Relaxed crystal structures

Li2Au6In (P42/mnm), relaxed in r2SCAN:
{"group": "P4_2/mnm", "cell": {"a": 8.587, "c": 4.15}, "sites": [["Li", "4f", 0.3155, 0.3155, 0], ["Au", "4g", 0.3427, 0.6573, 0], ["Au", "8i", 0.0066, 0.6699, 0], ["In", "2a", 0, 0, 0]]}

Mg2Au6Ga (P42/mnm), relaxed in r2SCAN:
{"group": "P4_2/mnm", "cell": {"a": 8.443, "c": 4.315}, "sites": [["Mg", "4f", 0.3002, 0.3002, 0], ["Au", "4g", 0.3705, 0.6295, 0], ["Au", "8i", 0.0273, 0.6726, 0], ["Ga", "2a", 0, 0, 0]]}

Li2Au6Ga (P42/mnm), relaxed in r2SCAN:
{"group": "P4_2/mnm", "cell": {"a": 8.347, "c": 4.16}, "sites": [["Li", "4f", 0.3091, 0.3091, 0], ["Au", "4g", 0.3618, 0.6382, 0], ["Au", "8i", 0.0167, 0.6748, 0], ["Ga", "2a", 0, 0, 0]]}

Mg2Ag6In (P42/mnm), relaxed in r2SCAN:
{"group": "P4_2/mnm", "cell": {"a": 8.719, "c": 4.265}, "sites": [["Mg", "4f", 0.3171, 0.3171, 0], ["Ag", "4g", 0.3428, 0.6572, 0], ["Ag", "8i", 0.011, 0.664, 0], ["In", "2a", 0, 0, 0]]}

Mg2Ag6Sb (P42/mnm), relaxed in r2SCAN:
{"group": "P4_2/mnm", "cell": {"a": 8.939, "c": 4.145}, "sites": [["Mg", "4f", 0.3281, 0.3281, 0], ["Ag", "4g", 0.3284, 0.6716, 0], ["Ag", "8i", 0.001, 0.6619, 0], ["Sb", "2a", 0, 0, 0]]}

Ag2In (P42/mnm), relaxed in r2SCAN:
{"group": "P4_2/mnm", "cell": {"a": 8.93, "c": 4.281}, "sites": [["In", "4f", 0.3203, 0.3203, 0], ["Ag", "4g", 0.3393, 0.6607, 0], ["Ag", "8i", 0.0061, 0.6629, 0], ["In", "2a", 0, 0, 0]]}

Mg2Ag6In (P42/mnm), relaxed in PBEsol:
{"group": "P4_2/mnm", "cell": {"a": 8.637, "c": 4.227}, "sites": [["Mg", "4f", 0.3163, 0.3163, 0], ["Ag", "4g", 0.3434, 0.6566, 0], ["Ag", "8i", 0.011, 0.664, 0], ["In", "2a", 0, 0, 0]]}
